Relaxed surfaces of CuSe2 (Pnnm)

Miller indices refer to the conventional cell with roughly a = 5.0 Å, b = 6.2 Å, c = 3.7 Å. A slab's termination, or an adsorbate's site, needn't be the most stable one. Unless it was free, the lattice is the bulk crystal's, which may come from another functional.

A (010) slab with OH added as an adsorbate (Cu8HOSe16), relaxed in RPBE with the first 12 atoms held:
26
Lattice="3.8823 5.09 0 -3.8823 5.09 0 0 0 25.0493" pbc="T T F"
Se -1.941 6.662 5.457
Se 1.941 6.662 5.457
Cu 0 0.222 6.274
Cu 0 5.312 6.274
Se -1.941 3.754 6.526
Se 1.941 3.754 6.526
Se 0 0.927 8.964
Se 0 6.017 8.964
Cu -1.941 7.398 9.862
Cu 1.941 7.398 9.862
Se 0 3.942 10.221
Se 0 9.032 10.221
Se -1.953 6.474 12.312
Se 1.94 6.469 12.286
Cu -0.001 4.867 12.73
Cu -0.019 9.95 12.686
Se -1.956 3.429 13.581
Se 1.942 3.432 13.604
Se 0.051 6.276 15.785
Cu -1.707 2.418 15.857
Se 0.189 0.916 15.954
Cu 1.95 2.73 16.2
Se -0.052 4.118 16.898
Se -0.226 9.263 17.477
H 1.739 4.816 18.579
O 2.681 4.876 18.862

A (010) slab with OH added as an adsorbate (Cu8HOSe16), relaxed in RPBE with the first 12 atoms held:
26
Lattice="3.8823 5.09 0 -3.8823 5.09 0 0 0 25.0493" pbc="T T F"
Se -1.941 6.662 5.457
Se 1.941 6.662 5.457
Cu 0 0.222 6.274
Cu 0 5.312 6.274
Se -1.941 3.754 6.526
Se 1.941 3.754 6.526
Se 0 0.927 8.964
Se 0 6.017 8.964
Cu -1.941 7.398 9.862
Cu 1.941 7.398 9.862
Se 0 3.942 10.221
Se 0 9.032 10.221
Se -1.934 6.477 12.314
Se 1.933 6.473 12.308
Cu 0.001 4.847 12.652
Cu -0.001 10.036 12.935
Se -1.918 3.43 13.59
Se 1.916 3.431 13.6
Se 0.003 0.928 15.623
Cu -1.946 2.571 16.018
Cu 1.945 2.57 16.046
Se 0 6.194 16.313
Se 0.005 9.098 16.911
Se -0.004 3.831 16.966
O 0.055 3.71 18.828
H -0.865 3.856 19.121

A (010) slab with OH added as an adsorbate (Cu8HOSe16), relaxed in RPBE with the first 12 atoms held:
26
Lattice="3.8823 5.09 0 -3.8823 5.09 0 0 0 25.0493" pbc="T T F"
Se -1.941 6.662 5.457
Se 1.941 6.662 5.457
Cu 0 0.222 6.274
Cu 0 5.312 6.274
Se -1.941 3.754 6.526
Se 1.941 3.754 6.526
Se 0 0.927 8.964
Se 0 6.017 8.964
Cu -1.941 7.398 9.862
Cu 1.941 7.398 9.862
Se 0 3.942 10.221
Se 0 9.032 10.221
Se -1.951 6.483 12.321
Se 1.946 6.494 12.287
Cu 0.007 4.986 12.994
Cu -0.01 10.065 13.005
Se -1.933 3.447 13.597
Se 1.934 3.424 13.63
Se -0.042 6.028 15.571
Se -0.017 0.949 15.715
Cu 1.954 7.495 15.757
Cu 1.919 2.574 16.031
Se 0.644 4.451 17.226
O -2.411 3.594 17.33
Se -0.603 9.37 17.314
H -2.338 3.115 18.175

A (010) slab with O2H added as an adsorbate (Cu8HO2Se16), relaxed in RPBE with the first 12 atoms held:
27
Lattice="3.8823 5.09 0 -3.8823 5.09 0 0 0 25.0493" pbc="T T F"
Se -1.941 6.662 5.457
Se 1.941 6.662 5.457
Cu 0 0.222 6.274
Cu 0 5.312 6.274
Se -1.941 3.754 6.526
Se 1.941 3.754 6.526
Se 0 0.927 8.964
Se 0 6.017 8.964
Cu -1.941 7.398 9.862
Cu 1.941 7.398 9.862
Se 0 3.942 10.221
Se 0 9.032 10.221
Se -1.939 6.431 12.232
Se 1.943 6.484 12.3
Cu -0.013 4.916 12.929
Cu 0.014 10.014 12.941
Se 1.94 3.372 13.515
Se -1.945 3.337 13.702
Se 0.039 0.808 15.5
Se -0.01 5.916 15.537
Cu 1.942 2.555 15.928
Cu 1.941 7.504 16.166
Se 0.014 3.974 16.877
Se -0.032 9.07 16.857
O 2.206 6.724 17.974
H 0.651 6.226 18.925
O 1.207 7.036 18.94

A (010) slab with O2H added as an adsorbate (Cu8HO2Se16), relaxed in RPBE with the first 12 atoms held:
27
Lattice="3.8823 5.09 0 -3.8823 5.09 0 0 0 25.0493" pbc="T T F"
Se -1.941 6.662 5.457
Se 1.941 6.662 5.457
Cu 0 0.222 6.274
Cu 0 5.312 6.274
Se -1.941 3.754 6.526
Se 1.941 3.754 6.526
Se 0 0.927 8.964
Se 0 6.017 8.964
Cu -1.941 7.398 9.862
Cu 1.941 7.398 9.862
Se 0 3.942 10.221
Se 0 9.032 10.221
Se -1.952 6.482 12.324
Se 1.949 6.488 12.277
Cu 0.012 4.968 12.946
Cu -0.013 10.058 12.994
Se -1.932 3.449 13.58
Se 1.934 3.421 13.635
Se -0.044 6.025 15.579
Se 0.004 0.911 15.715
Cu 1.96 7.456 15.707
Cu 1.937 2.589 16.053
Se 0.631 4.452 17.237
Se -0.59 9.382 17.337
O -2.4 3.499 17.37
H 1.344 7.002 18.452
O 1.625 7.919 18.659
